Relaxed structures: F-43m ZnTe(110) on Fd-3m Gd2Ti2O7(110)

3 cells of ZnTe(110) on 1 of Gd2Ti2O7(110), with [1-1-2] along [1-10]; the film is strained by −3.9% and −3.9% in the plane and +3.2% along its normal. The learned potential PET-MAD placed the film on the substrate, for up to three pairs of terminations. DFT then relaxed up to 6 Å on each side of the interface, with the rest of the substrate held and the rest of the film rigid, and the same atoms of each slab alone.

The interface (24 Gd, 84 O, 27 Te, 24 Ti and 27 Zn atoms), relaxed in r2SCAN+rVV10:
186
Lattice="7.1646 0 0 0 10.1322 0 0 0 56" pbc="T T F"
O 2.019 7.668 7.168
O 5.14 7.67 7.166
Ti 3.579 8.652 7.517
Gd 7.162 9.117 7.492
O 2.165 0.037 7.699
O 5.001 0.038 7.699
O 0.003 0.844 8.831
O -0.001 4.925 9.044
O 3.583 1.971 9.106
O 3.581 5.237 9.113
Gd 1.806 6.44 9.141
Gd 5.359 6.439 9.14
Ti 1.88 1.105 9.198
Ti 5.284 1.106 9.196
O 7.163 7.857 9.174
O 3.582 8.11 9.231
O 1.452 2.629 10.421
O 5.713 2.629 10.418
Gd 3.585 3.728 10.616
Ti 0 3.934 10.597
O 2.018 10.125 10.63
O 5.145 10.126 10.63
Gd 0.002 8.747 11.119
Ti 3.584 8.808 11.087
O 1.447 5.11 11.234
O 5.716 5.109 11.231
O 2.129 7.631 11.276
O 5.037 7.632 11.277
O 3.581 2.607 12.618
O 7.163 0.065 12.738
Gd 1.729 1.419 12.69
Gd 5.431 1.415 12.694
O 7.163 3.006 12.68
O 3.585 5.589 12.743
Ti 1.809 6.254 12.706
Ti 5.376 6.258 12.707
O 0 7.163 12.72
O 3.583 9.737 12.681
O 1.461 5.066 14.14
O 5.704 5.066 14.14
O 2.122 7.599 14.14
O 5.043 7.599 14.14
Ti 0 3.8 14.47
Gd 3.582 3.8 14.47
Gd 0 8.866 14.47
Ti 3.582 8.866 14.47
O 2.122 0 14.801
O 5.043 0 14.801
O 1.461 2.533 14.801
O 5.704 2.533 14.801
O 0 0.468 16.262
Ti 1.791 1.266 16.262
Ti 5.373 1.266 16.262
O 3.582 2.066 16.262
O 0 4.598 16.262
O 3.582 5.066 16.262
Gd 1.791 6.333 16.262
Gd 5.373 6.333 16.262
O 0 7.599 16.262
O 3.582 8.067 16.262
O 2.122 0 17.722
O 5.043 0 17.722
O 1.461 2.533 17.722
O 5.704 2.533 17.722
Ti 0 3.8 18.053
Gd 3.582 3.8 18.053
Gd 0 8.866 18.053
Ti 3.582 8.866 18.053
O 1.461 5.066 18.383
O 5.704 5.066 18.383
O 2.122 7.599 18.383
O 5.043 7.599 18.383
O 0 0 19.844
Gd 1.791 1.266 19.844
Gd 5.373 1.266 19.844
O 3.582 2.533 19.844
O 0 3.001 19.844
O 3.582 5.534 19.844
Ti 1.791 6.333 19.844
Ti 5.373 6.333 19.844
O 0 7.132 19.844
O 3.582 9.665 19.844
O 1.461 5.066 21.304
O 5.704 5.066 21.304
O 2.122 7.599 21.304
O 5.043 7.599 21.304
Ti 0 3.8 21.635
Gd 3.582 3.8 21.635
Gd 0 8.866 21.635
Ti 3.582 8.866 21.635
O 2.122 0 21.966
O 5.043 0 21.966
O 1.461 2.533 21.966
O 5.704 2.533 21.966
O 0.005 0.519 23.387
Ti 1.795 1.202 23.403
Ti 5.392 1.2 23.399
O 3.589 2.059 23.404
O 0.055 4.633 23.438
O 3.555 5.101 23.41
Gd 1.812 6.439 23.397
Gd 5.284 6.49 23.444
O 3.551 8.089 23.42
O 7.154 7.669 23.491
O 5.727 2.547 24.833
O 2.147 0.028 24.864
O 5.05 0.036 24.893
O 1.478 2.559 24.869
Gd 3.619 3.653 25.066
Ti 7.164 3.728 25.074
O 5.577 5.074 25.417
Gd 7.138 8.827 25.465
Ti 3.598 9.023 25.479
O 1.526 5.055 25.627
O 5.006 7.675 25.603
O 2.092 7.682 25.708
O 7.125 3.039 26.886
Ti 5.403 6.169 26.872
Ti 1.674 6.295 26.935
O 0.054 0.144 27.041
Gd 1.824 1.381 27.009
O 7.096 7.053 27.018
Gd 5.416 1.335 27.074
O 3.684 2.821 27.077
O 3.599 9.954 27.064
O 3.534 6.002 27.352
O 5.728 4.909 28.133
Ti 0.025 3.633 28.618
O 1.375 5.342 28.714
O 1.614 2.779 28.817
Gd 3.457 4.186 28.817
O 6.007 2.319 29.124
Zn 0.775 6.069 30.512
Te 0.758 8.625 30.507
Te 3.366 1.58 30.982
Zn 5.753 2.433 31.098
Te 5.565 5.091 31.104
Zn 3.009 9.243 31.478
Te 2.02 5.117 32.897
Zn 7.075 9.133 32.957
Zn 2.268 2.539 33.116
Te 7.023 1.592 33.161
Te 4.59 8.347 33.246
Zn 4.486 5.759 33.355
Te 3.339 1.691 35.349
Zn 5.816 2.384 35.329
Zn 1.052 5.809 35.276
Te 0.941 8.393 35.295
Te 5.764 4.966 35.425
Zn 3.381 9.243 35.387
Te 6.923 1.647 37.564
Zn 2.211 2.446 37.564
Te 2.147 5.024 37.564
Zn 4.599 5.824 37.564
Te 4.535 8.402 37.564
Zn 6.987 9.201 37.564
Te 3.341 1.647 39.783
Zn 5.793 2.446 39.783
Te 5.729 5.024 39.783
Zn 1.017 5.824 39.783
Te 0.952 8.402 39.783
Zn 3.405 9.201 39.783
Te 6.923 1.647 42.003
Zn 2.211 2.446 42.002
Te 2.147 5.024 42.003
Zn 4.599 5.824 42.002
Te 4.535 8.402 42.003
Zn 6.987 9.201 42.002
Zn 5.775 2.459 44.179
Zn 0.999 5.837 44.179
Zn 3.387 9.214 44.179
Te 3.315 1.665 44.253
Te 5.704 5.043 44.253
Te 0.927 8.42 44.253
Te 6.925 1.651 46.38
Te 2.148 5.029 46.38
Te 4.537 8.406 46.38
Zn 2.234 2.434 46.551
Zn 4.622 5.812 46.551
Zn 7.01 9.189 46.551
Zn 5.387 2.742 48.11
Zn 0.611 6.119 48.11
Zn 2.999 9.497 48.11
Te 3.177 1.772 48.903
Te 5.565 5.15 48.903
Te 0.789 8.527 48.903

The strained slab of F-43m ZnTe(110) alone (27 Te and 27 Zn atoms), relaxed in r2SCAN+rVV10:
54
Lattice="7.1646 0 0 0 10.1322 0 0 0 32" pbc="T T F"
Te 3.137 1.796 6.881
Te 5.525 5.173 6.881
Te 0.748 8.551 6.881
Zn 5.347 2.765 7.673
Zn 0.571 6.143 7.673
Zn 2.958 9.52 7.673
Zn 2.192 2.459 9.233
Zn 4.58 5.837 9.233
Zn 6.968 9.214 9.233
Te 6.883 1.676 9.404
Te 2.107 5.053 9.404
Te 4.494 8.432 9.405
Te 3.272 1.691 11.533
Te 5.66 5.069 11.533
Te 0.884 8.446 11.534
Zn 5.732 2.485 11.602
Zn 0.956 5.863 11.602
Zn 3.344 9.24 11.602
Te 6.878 1.674 13.78
Zn 2.165 2.473 13.779
Te 2.101 5.052 13.78
Zn 4.554 5.851 13.779
Te 4.489 8.429 13.78
Zn 6.942 9.228 13.779
Te 3.295 1.674 15.999
Zn 5.748 2.473 15.999
Te 5.683 5.052 15.999
Zn 0.971 5.851 15.999
Te 0.907 8.429 15.999
Zn 3.359 9.228 15.999
Te 6.878 1.674 18.218
Zn 2.165 2.473 18.218
Te 2.101 5.052 18.218
Zn 4.554 5.851 18.218
Te 4.489 8.429 18.218
Zn 6.942 9.228 18.218
Zn 5.73 2.487 20.395
Zn 0.953 5.864 20.395
Zn 3.341 9.242 20.395
Te 3.27 1.692 20.468
Te 5.658 5.07 20.468
Te 0.882 8.447 20.468
Te 6.879 1.678 22.595
Te 2.103 5.056 22.595
Te 4.491 8.433 22.595
Zn 2.189 2.462 22.767
Zn 4.577 5.839 22.767
Zn 6.965 9.217 22.767
Zn 5.341 2.769 24.326
Zn 0.565 6.147 24.326
Zn 2.953 9.524 24.326
Te 3.132 1.8 25.119
Te 5.52 5.177 25.119
Te 0.743 8.554 25.119
